Relaxed structures: amorphous Sb20Ge10Se70

A learned potential made each cell by melting and quenching, and DFT then relaxed it at 0 K.

A cell of the glass, with its volume free (10 Ge, 20 Sb and 70 Se atoms), relaxed in r2SCAN+rVV10:
100
Lattice="14.451 0 0 0 14.451 0 0 0 14.451" pbc="T T T"
Sb 12.557 11.594 0.147
Se 5.958 4.237 0.334
Se 3.176 0.98 0.467
Se 0.927 6.04 0.973
Se 1.12 9.989 1.303
Se 7.732 7.505 1.474
Se 12.474 7.743 1.591
Sb 12.413 1.066 1.767
Ge 3.386 10.639 1.788
Se 3.026 6.538 1.851
Se 14.381 2.691 1.972
Sb 6.663 12.604 2.024
Se 9.643 12.603 1.993
Se 3.951 12.861 2.214
Sb 7.349 5.03 2.395
Se 7.293 1.503 2.459
Sb 3.46 4.185 2.783
Sb 1.019 13.442 2.874
Se 4.744 9.123 3.022
Sb 13.88 6.152 3.178
Sb 10.888 8.804 3.341
Se 10.911 2.738 3.358
Ge 0.272 9.894 3.59
Se 6.613 10.485 3.562
Se 12.546 10.773 3.854
Ge 9.078 1.426 3.99
Se 13.162 14.177 3.99
Se 5.405 5.374 4.084
Se 2.352 0.793 4.201
Sb 0.231 2.281 4.571
Se 0.854 7.864 4.572
Se 1.612 11.552 4.633
Se 9.71 13.637 4.562
Se 1.75 4.498 4.752
Sb 5.712 1.825 4.871
Se 7.843 7.546 5.168
Se 5.829 13.705 5.329
Se 11.762 7.393 5.37
Se 8.038 2.488 5.89
Sb 9.684 5.957 6.057
Se 9.702 10.131 6.557
Se 12.172 3.919 6.703
Sb 8.057 13.752 6.722
Se 4.354 7.99 6.774
Se 14.246 13.595 7.014
Se 7.658 11.138 7.11
Se 4.243 2.268 7.196
Sb 4.244 5.322 7.24
Sb 2.409 13.542 7.259
Se 11.523 1.747 7.357
Sb 6.779 7.886 7.62
Se 2.233 10.981 7.729
Se 6.696 5.278 8.145
Se 10.915 13.097 8.34
Ge 13.593 0.985 8.362
Se 0.758 2.742 8.378
Se 14.152 6.565 8.396
Se 9.991 6.615 8.627
Se 12.871 9.741 8.642
Ge 10.745 10.747 8.573
Ge 13.462 4.327 8.663
Se 5.856 13.378 8.661
Ge 4.585 0.963 9.119
Ge 12.109 7.542 9.186
Se 3.119 5.22 9.631
Se 2.512 14.416 9.745
Sb 2.904 8.438 9.852
Se 2.865 11.056 10.019
Se 9.338 1.395 10.112
Se 5.429 8.349 10.514
Se 9.408 10.259 10.466
Se 13.305 0.396 10.648
Se 5.708 2.269 10.735
Se 12.301 4.022 10.687
Sb 10.925 13.846 10.819
Se 6.527 12.979 10.889
Sb 5.195 5.817 11.116
Ge 7.413 0.712 11.325
Se 11.827 7.317 11.571
Se 8.693 4.086 11.848
Ge 11.131 9.544 11.961
Se 12.985 11.029 12.074
Sb 14.187 4.71 12.389
Se 8.111 6.307 12.39
Se 2.114 8.156 12.366
Se 0.832 2.375 12.496
Se 2.879 12.22 12.917
Se 3.548 6.383 13.063
Se 4.16 14.067 13.161
Se 7.662 0.627 13.666
Se 2.863 2.913 13.662
Se 11.5 2.264 13.871
Se 4.307 10.324 13.932
Se 9.844 9.627 14.006
Se 9.933 12.083 14.045
Se 6.422 11.267 14.134
Se 12.178 4.441 14.167
Sb 8.33 3.08 14.291
Se 13.619 13.87 14.293
Se 9.334 6.686 14.421

A cell of the glass, with its volume free (10 Ge, 20 Sb and 70 Se atoms), relaxed in r2SCAN+rVV10:
100
Lattice="14.5812 0 0 0 14.5812 0 0 0 14.5812" pbc="T T T"
Se 5.259 4.145 0.347
Se 6.785 7.734 0.333
Se 4.283 10.181 0.695
Se 3.921 6.209 0.941
Se 8.946 11.005 0.94
Se 0.886 8.351 0.99
Se 9.479 4.201 1.122
Se 13.514 4.69 1.319
Ge 2.838 13.651 1.272
Se 11.744 8.144 1.758
Se 2.547 11.383 1.915
Se 4.651 0.349 2.076
Sb 2.799 2.268 2.159
Sb 6.859 9.683 2.231
Se 1.027 0.281 2.251
Ge 11.444 4.28 2.454
Se 13.699 11.295 2.748
Se 9.546 12.219 2.834
Sb 8.037 2.969 2.922
Sb 13.933 8.726 3.071
Se 11.668 2.024 3.22
Se 0.18 3.967 3.202
Se 3.71 5.57 3.192
Se 6.189 12.309 3.225
Se 7.124 5.327 3.588
Se 8.755 8.432 3.728
Se 1.478 5.852 3.843
Se 11.277 5.933 4.124
Se 5.221 8.42 4.1
Sb 10.466 10.296 4.406
Se 9.908 2.405 4.776
Se 4.686 11.933 4.828
Sb 0.296 12.29 4.874
Sb 5.917 1.77 5.76
Sb 12.508 4.339 5.854
Ge 6.68 5.156 5.908
Sb 7.009 9.021 5.887
Se 7.428 14.211 5.961
Se 1.084 10.088 6.066
Se 12.676 12.288 6.349
Se 4.387 4.9 6.379
Se 8.783 10.922 6.367
Se 14.481 5.806 6.745
Se 5.815 12.833 6.849
Se 7.743 3.262 6.891
Sb 1.372 1.973 7.069
Se 7.812 6.896 7.101
Se 12.009 8.72 7.226
Ge 13.681 10.373 7.392
Se 10.945 5.303 7.684
Se 4.58 1.219 7.889
Se 13.477 2.003 7.9
Se 1.567 14.08 7.939
Se 5.692 9.855 8.086
Sb 12.919 6.655 8.633
Sb 4.622 3.65 8.828
Sb 4.927 7.52 8.926
Se 2.051 3.639 8.959
Se 2.338 7.974 9.028
Sb 13.741 14.161 8.956
Se 10.023 10.785 9.11
Sb 2.367 10.54 9.358
Se 8.588 12.646 9.54
Se 14.316 10.802 9.631
Se 9.697 7.186 10.119
Se 4.605 13.105 10.392
Se 7.564 1.341 10.631
Se 10.832 3.432 10.613
Se 0.304 0.344 11.18
Sb 7.963 8.964 11.174
Se 11.072 14.336 11.174
Se 11.091 10.436 11.304
Se 14.437 4.161 11.36
Se 5.641 7.849 11.435
Se 4.003 2.123 11.464
Ge 9.834 5.397 11.613
Se 7.878 12.249 11.72
Se 14.495 7.959 11.948
Se 2.595 10.2 11.986
Se 3.072 5.665 12.115
Sb 5.793 0.347 12.239
Ge 12.393 3.684 12.406
Se 7.75 4.777 12.44
Ge 3.835 12.184 12.376
Ge 12.996 0.099 12.533
Sb 8.716 2.366 12.775
Sb 10.328 12.409 12.793
Se 0.253 11.556 13.135
Ge 3.614 3.637 13.249
Sb 0.693 5.806 13.195
Se 11.483 5.66 13.383
Se 2.662 13.965 13.493
Se 8.666 8.414 13.683
Ge 14.164 9.353 13.835
Se 12.557 1.914 13.999
Se 5.577 11.649 13.989
Se 13.124 12.948 14.203
Se 6.766 1.84 14.432
Se 1.754 2.687 14.367
Se 11.918 9.683 14.563

A cell of the glass, with its volume free (10 Ge, 20 Sb and 70 Se atoms), relaxed in r2SCAN+rVV10:
100
Lattice="14.4595 0 0 0 14.4595 0 0 0 14.4595" pbc="T T T"
Se 6.11 12.436 0.011
Se 13.859 11.886 0.533
Sb 0.282 5.908 0.601
Sb 4.266 1.373 0.857
Se 8.217 9.726 1.003
Sb 4.218 5.877 1.087
Se 12.324 0.103 1.203
Sb 10.71 2.14 1.38
Sb 2.42 10.231 1.444
Se 11.965 4.442 1.453
Se 8.125 1.093 1.855
Se 7.739 5.567 2.02
Se 4.772 9.243 2.064
Se 13.622 7.686 2.199
Sb 1.099 13.887 2.232
Se 2.267 1.705 2.488
Se 13.099 11.031 2.561
Se 8.539 13.419 2.582
Se 1.542 4.964 2.685
Se 3.146 12.385 2.766
Se 5.274 3.354 3.375
Se 9.805 7.936 3.535
Sb 12.035 13.349 3.516
Se 9.031 4.316 3.55
Ge 0.707 6.9 3.801
Sb 9.661 10.418 4.21
Se 10.865 1.661 4.426
Se 1.821 8.955 4.36
Se 14.299 14.2 4.502
Se 12.202 5.064 4.813
Sb 6.254 5.326 4.798
Sb 8.237 1.906 4.918
Se 8.325 13.405 4.895
Se 5.035 0.131 5.318
Ge 4.496 2.408 5.42
Se 3.737 6.104 5.379
Ge 10.955 7.023 5.38
Se 3.981 8.452 5.378
Se 7.31 10.561 5.385
Se 2.216 2.863 5.795
Se 14.16 5.953 5.792
Se 12.596 8.547 6.214
Se 6.955 8.429 6.32
Se 10.842 10.141 6.568
Sb 3.013 13.724 6.715
Ge 11.117 1.38 6.799
Se 5.995 3.595 6.854
Se 11.572 13.543 7.125
Se 9.602 6.225 7.166
Se 4.569 11.741 7.249
Se 13.003 2.73 7.403
Se 9.03 2.198 7.454
Sb 2.814 9.956 8.047
Se 1.862 6.681 8.055
Se 14.426 1.073 8.335
Sb 8.793 8.469 8.258
Sb 2.043 2.673 8.437
Se 7.876 12.654 8.652
Sb 4.371 6.492 8.804
Se 3.523 0.612 8.907
Sb 12.267 5.581 8.954
Ge 10.159 13.152 9.014
Se 4.563 8.945 9.686
Se 1.52 11.451 9.795
Se 14.394 9.709 9.96
Se 7.573 6.853 10.067
Se 10.506 4.109 10.18
Se 11.292 11.4 10.156
Ge 1.426 6.284 10.346
Se 11.377 7.66 10.37
Se 10.458 0.45 10.578
Se 14.201 4.636 10.553
Se 4.92 12.465 10.801
Se 3.493 5.346 11.008
Ge 9.641 6.174 11.016
Se 6.807 4.047 11.054
Sb 7.443 12.622 11.301
Se 5.725 2.096 11.611
Se 0.785 8.232 11.59
Se 8.024 10.013 11.649
Se 14.115 1.417 11.653
Ge 11.499 13.119 11.793
Se 13.833 13.6 12.151
Se 7.102 0.777 12.783
Ge 4.219 12.7 13.086
Se 13.161 10.316 13.21
Se 10.256 2.342 13.309
Sb 12.15 4.154 13.3
Se 2.853 10.788 13.313
Se 2.918 0.214 13.402
Se 9.477 6.188 13.378
Ge 9.428 10.403 13.544
Se 5.948 6.689 13.73
Se 10.104 12.681 13.729
Se 14.181 2.508 13.76
Sb 7.446 4.573 13.862
Se 11.389 9.051 13.946
Se 3.928 3.634 14.061
Se 2.392 7.166 14.175
Sb 5.881 9.79 14.222

A cell of the glass, with its volume free (10 Ge, 20 Sb and 70 Se atoms), relaxed in r2SCAN+rVV10:
100
Lattice="14.5997 0 0 0 14.5997 0 0 0 14.5997" pbc="T T T"
Se 2.187 7.573 0.054
Se 13.013 7.125 0.207
Se 9.193 7.218 0.338
Se 6.887 10.44 0.286
Se 3.054 0.143 0.592
Se 10.636 3.782 0.627
Se 4.404 12.779 0.7
Sb 12.158 0.225 0.893
Se 4.467 2.039 0.879
Sb 7.772 5.139 0.976
Se 0.326 6.929 1.425
Se 5.679 6.875 1.38
Ge 7.452 8.428 1.384
Sb 8.949 11.563 1.495
Se 7.985 1.455 1.873
Se 12.034 12.415 1.935
Ge 13.802 3.156 2.162
Se 3.013 11.523 2.197
Se 11.731 4.293 2.626
Se 13.916 0.876 2.745
Se 9.783 1.048 3.341
Se 7.387 12.614 3.34
Se 6.397 2.364 3.424
Se 8.284 9.076 3.53
Se 8.31 5.295 3.612
Se 0.209 10.489 3.569
Se 0.684 4.288 3.681
Sb 10.478 7.651 3.696
Sb 4.672 10.091 3.677
Se 13.653 12.526 3.66
Se 2.479 1.323 3.863
Se 2.717 8.406 4.217
Sb 5.773 5.483 4.301
Se 11.167 9.984 4.665
Ge 8.801 13.91 4.708
Se 4.361 0.711 5.029
Ge 13.395 9.659 5.33
Sb 8.054 2.782 5.447
Se 14.027 3.645 5.522
Se 13.934 7.381 5.742
Se 6.074 7.67 5.715
Sb 2.226 12.481 5.666
Se 4.593 11.433 5.898
Se 10.666 13.168 5.936
Se 10.03 6.412 5.996
Ge 3.762 7.581 6.212
Se 7.365 0.329 6.336
Se 2.808 5.4 6.428
Sb 1.227 1.897 6.483
Se 5.96 3.888 6.455
Se 14.16 0.002 6.927
Ge 12.017 6.946 7.111
Se 3.401 14.501 7.083
Se 13.631 11.167 7.156
Se 1.33 10.866 7.471
Se 10.966 1.883 8.098
Sb 9.703 14.075 8.204
Se 3.455 8.401 8.396
Se 12.587 5.131 8.518
Sb 1.822 6.314 8.647
Se 11.395 8.714 8.564
Se 7.511 9.752 8.601
Se 0.94 3.25 8.761
Se 7.687 5.876 8.957
Sb 13.085 0.796 9.231
Se 9.28 11.108 9.327
Se 4.916 1.985 9.447
Se 11.862 13.098 9.444
Se 13.376 8.699 9.835
Se 3.654 12.902 9.931
Ge 2.862 2.962 10.145
Sb 8.279 7.979 10.391
Sb 9.919 3.549 10.527
Ge 12.904 6.461 10.498
Se 3.356 5.264 10.555
Se 8.261 1.47 10.663
Se 0.114 11.894 10.859
Ge 4.274 0.302 11.045
Sb 6.354 5.105 11.065
Se 8.159 12.225 11.134
Se 14.573 5.398 11.748
Se 2.287 1.436 11.862
Se 10.997 6.44 11.872
Se 6.143 7.546 11.853
Se 11.815 2.56 12.025
Se 3.216 9.742 11.989
Sb 2.394 12.199 12.124
Sb 10.277 13.33 12.216
Se 5.852 14.186 12.629
Se 8.481 4.428 12.66
Se 11.394 11.041 12.798
Sb 0.896 8.893 12.855
Ge 13.55 11.999 12.94
Sb 7.405 1.796 13.116
Sb 12.556 4.77 13.411
Se 13.644 14.32 13.361
Se 5.121 3.149 13.488
Se 14.479 3.287 14.538
Se 0.315 10.857 14.497
Se 9.01 13.71 14.551

A cell of the glass, with its volume free (10 Ge, 20 Sb and 70 Se atoms), relaxed in r2SCAN+rVV10:
100
Lattice="14.5234 0 0 0 14.5234 0 0 0 14.5234" pbc="T T T"
Se 12.213 9.667 0.202
Se 1.789 0.579 0.378
Se 7.733 12.847 0.583
Se 1.95 6.745 0.723
Se 7.969 1.827 0.951
Ge 9.647 3.433 0.968
Se 8.932 5.73 0.976
Se 12.875 6.091 1.036
Se 7.023 10.658 1.095
Se 3.338 12.363 1.357
Sb 1.773 10.361 1.693
Se 14.117 12.03 1.695
Se 0.413 5.235 1.754
Se 13.064 1.164 1.959
Ge 0.405 14.206 2.063
Sb 9.366 13.568 2.544
Se 5.626 5.503 2.906
Se 11.992 7.207 2.93
Se 4.17 9.068 2.856
Sb 5.237 11.391 2.906
Se 9.807 10.987 3.032
Se 3.052 3.147 3.125
Se 10.794 3.516 3.073
Ge 10.062 5.787 3.089
Sb 6.808 7.715 3.631
Se 4.784 1.65 3.71
Se 7.367 14.008 4.14
Se 1.367 14.217 4.229
Sb 12.095 10.666 4.289
Se 13.972 3.165 4.389
Ge 1.508 2.021 4.555
Se 8.826 6.428 4.947
Sb 8.229 1.771 5.059
Sb 4.316 5.633 5.102
Se 10.74 1.144 5.211
Se 7.695 10.818 5.179
Se 0.708 10.776 5.498
Se 12.668 12.94 5.459
Se 4.047 11.757 5.833
Se 5.76 7.655 6.018
Ge 4.657 2.154 6.071
Se 12.092 5.699 6.245
Sb 2.863 9.443 6.182
Ge 14.161 4.551 6.296
Se 10.593 13.589 6.37
Se 11.318 9.54 6.517
Se 2.379 2.322 6.732
Se 5.78 4.131 6.666
Se 1.342 6.218 6.691
Se 6.089 11.433 6.916
Sb 8.799 9.295 7.025
Se 5.542 0.253 7.143
Se 7.719 1.036 7.546
Se 1.192 13.783 7.85
Se 9.755 3.42 7.953
Sb 0.334 11.3 8.067
Se 13.824 3.277 8.343
Ge 11.793 4.62 8.339
Se 0.125 7.019 8.536
Se 9.982 7.101 8.731
Se 2.498 10.029 8.704
Se 8.843 11.278 8.811
Se 12.146 14.257 9.25
Sb 7.653 6.051 9.554
Se 5.821 8.779 9.843
Sb 1.189 5.083 9.944
Se 5.331 12.592 9.876
Se 3.709 1.105 10.047
Se 8.688 3.696 10.003
Sb 0.168 14.368 10.147
Se 11.604 6.066 10.205
Ge 6.947 10.885 10.203
Se 11.02 1.379 10.406
Se 1.741 1.803 11.039
Se 5.294 4.578 11.001
Se 13.513 9.406 11.005
Se 1.36 12.34 11.148
Sb 10.882 9.438 11.211
Se 2.497 7.092 11.398
Se 7.174 0.86 11.611
Se 14.07 4.866 11.895
Sb 4.888 14.187 11.93
Se 8.303 6.679 12.003
Ge 6.641 8.368 12.074
Se 10.981 11.924 12.194
Se 7.615 10.505 12.452
Ge 4.205 5.807 12.617
Sb 14.089 11.265 12.811
Se 13.345 0.114 12.95
Sb 10.794 0.689 12.979
Sb 6.875 2.962 13.118
Sb 0.425 7.329 13.078
Se 11.06 3.248 13.546
Se 10.831 8.171 13.511
Se 1.745 9.865 13.541
Se 5.16 7.687 13.8
Se 4.54 2.221 13.905
Sb 14.266 2.138 14.37
Se 3.42 4.339 14.352
Se 10.657 11.45 14.522

A cell of the glass, with its volume free (10 Ge, 20 Sb and 70 Se atoms), relaxed in r2SCAN+rVV10:
100
Lattice="14.575 0 0 0 14.575 0 0 0 14.575" pbc="T T T"
Ge 13.593 6.234 0.018
Se 0.986 11.637 0.119
Se 3.145 0.58 0.185
Se 1.384 6.257 0.319
Se 6.269 8.098 0.286
Ge 8.573 7.764 0.57
Se 12.833 4.209 0.937
Ge 7.052 2.686 1.014
Sb 3.663 11.663 1.009
Se 12.552 8.098 1.066
Se 6.766 11.347 1.455
Se 6.106 0.567 1.619
Se 0.916 3.081 1.64
Sb 8.24 13.579 1.568
Se 11.625 11.918 1.663
Ge 14.013 12.082 1.956
Se 3.414 9.246 2.051
Se 2.945 1.81 2.2
Se 14.567 14.38 2.318
Sb 11.279 6.661 2.823
Se 9.188 8.205 2.824
Se 7.711 4.016 2.894
Se 3.332 12.914 3.207
Se 0.095 10.296 3.327
Se 0.636 6.096 3.829
Ge 0.328 3.721 3.895
Se 4.879 9.496 3.889
Se 11.313 12.143 4.013
Se 9.697 1.17 4.175
Se 5.897 3.331 4.19
Se 4.632 5.343 4.231
Se 7.33 12.557 4.337
Se 12.641 3.42 4.454
Sb 12.239 0.758 4.563
Se 11.854 7.936 5.032
Sb 3.041 10.991 4.994
Se 1.985 2.663 5.243
Sb 5.472 14.201 5.201
Sb 6.928 7.31 5.355
Sb 13.3 10.677 5.498
Se 0.335 12.806 5.61
Ge 13.984 7.014 5.654
Sb 9.113 13.79 5.805
Sb 3.058 4.783 6.336
Se 8.158 5.186 6.262
Se 0.728 8.801 6.352
Se 8.519 9.11 6.692
Se 4.384 12.425 6.777
Se 7.183 0.522 6.997
Se 11.785 0.95 7.141
Se 13.491 5.385 7.316
Se 5.178 7.717 7.283
Se 4.852 3.181 7.43
Se 14.078 1.251 7.56
Ge 14.495 13.474 7.804
Sb 9.729 6.315 7.955
Ge 7.045 8.596 8.464
Se 6.962 12.305 8.613
Se 12.557 12.431 8.683
Se 10.195 3.833 8.917
Se 12.345 8.675 8.974
Se 1.454 3.947 9.07
Ge 13.904 6.899 9.117
Se 1.931 13.097 9.066
Ge 3.693 3.51 9.461
Se 1.503 7.757 9.454
Se 8.956 13.023 9.777
Se 8.087 7.002 9.882
Se 6.345 10.403 9.878
Sb 13.93 10.564 9.902
Se 4.809 14.373 10.142
Se 8.486 0.673 10.28
Se 4.552 5.446 10.539
Sb 0.687 1.357 10.627
Se 12.575 1.369 10.65
Se 13.239 5.367 10.856
Se 3.843 1.75 11.136
Se 9.784 4.154 11.167
Se 0.984 13.277 11.247
Sb 2.142 6.064 11.326
Se 7.499 3.557 11.389
Se 12.159 10.427 11.802
Se 5.26 13.378 12.124
Sb 11.233 14.192 12.236
Se 12.571 6.871 12.539
Se 3.474 8.031 12.555
Sb 7.387 0.688 12.682
Se 0.671 2.643 12.92
Sb 12.63 2.984 12.978
Sb 6.759 5.543 13.088
Se 12.67 12.24 13.174
Se 8.65 13.055 13.466
Sb 7.082 10.417 13.598
Se 9.487 9.465 13.761
Se 1.655 8.445 13.973
Sb 0.652 14.394 14.349
Se 12.041 0.851 14.391
Se 5.316 3.843 14.438
Se 9.027 1.96 14.493
Se 9.046 5.528 14.459
